Relaxed point defects in CuLaBaO4 (I4mm)

Each is one defect in a periodic cell, named by the atoms that it adds and removes. Nearby atoms may have rearranged, and its site needn't be the most stable one. Unless it was free, the lattice is the bulk crystal's, which may come from another functional.

One O vacancy (Ba12Cu12La12O47), relaxed in r2SCAN:
83
Lattice="-7.8129 7.8129 0 9.7678 1.9549 -6.4356 -9.7678 -1.9549 -6.4356" pbc="T T T"
Cu -0.001 0.065 -12.832
Ba -5.889 5.843 -11.064
Ba -2.02 1.954 -11.022
O 0.005 0.072 -10.775
O -3.928 0.003 -10.625
O -3.92 3.913 -10.61
O -3.893 7.807 -10.61
O -7.842 3.895 -10.477
O 1.928 5.674 -8.554
O -9.74 6.045 -8.554
O 5.874 1.95 -8.469
O -5.874 1.956 -8.469
O -1.922 1.954 -8.479
O 1.922 1.952 -8.479
O -13.697 5.829 -8.466
O -5.856 5.865 -8.501
O -1.956 5.854 -8.501
La -7.77 -0.005 -8.266
O -9.767 1.601 -8.341
La -3.894 0.014 -8.218
La -0.007 0.029 -8.221
La -11.759 3.893 -8.182
La -7.782 3.89 -8.178
La -3.913 3.911 -8.21
La 0.007 3.877 -8.221
La 3.894 3.893 -8.218
La -3.899 7.808 -8.21
La -0.03 7.83 -8.178
O -9.768 4.006 -6.715
O 1.956 7.713 -6.715
O -5.83 -0.004 -6.583
O -1.934 0.02 -6.564
O -11.682 1.874 -6.55
O 3.894 1.939 -6.6
O -3.893 1.967 -6.6
O 0 1.953 -6.565
O -5.868 3.91 -6.572
O -1.943 3.916 -6.592
O 1.935 3.887 -6.564
O 5.83 3.91 -6.583
O -0.001 5.821 -6.605
Cu 1.943 5.818 -6.576
O 3.884 5.845 -6.613
O -15.667 5.935 -6.55
O -11.696 5.874 -6.612
Cu -9.756 5.901 -6.576
O -7.811 5.898 -6.605
O -3.906 5.86 -6.589
O -5.87 7.804 -6.592
O -1.944 7.809 -6.572
O -7.851 1.861 -6.549
Cu -5.86 1.94 -6.452
Cu 1.952 1.941 -6.454
Cu -1.952 1.965 -6.454
Cu 5.86 1.966 -6.452
O 7.851 2.045 -6.549
O -13.674 3.905 -6.546
Cu -1.947 5.849 -6.499
Cu -13.675 5.872 -6.451
Cu -5.866 5.87 -6.498
Cu -9.767 1.886 -6.397
Ba -7.747 -0.002 -4.586
Ba -3.884 -0.013 -4.616
Ba -0.002 0.002 -4.575
Ba -11.691 3.921 -4.629
Ba -7.838 3.919 -4.636
Ba -3.922 3.922 -4.611
Ba 0.002 3.905 -4.575
Ba 3.885 3.92 -4.616
Ba -3.891 7.797 -4.611
Ba 0.025 7.8 -4.636
O -9.773 1.879 -4.339
O -5.84 1.948 -4.189
O 1.979 1.939 -4.203
O -1.979 1.967 -4.203
O -1.924 5.848 -4.095
O -5.888 5.871 -4.096
O -9.739 5.869 -4.042
O -3.883 3.935 -2.03
O 0 0.35 -1.905
La -1.997 1.956 -1.831
La -5.821 5.871 -1.747
Cu -3.905 3.893 -0.016
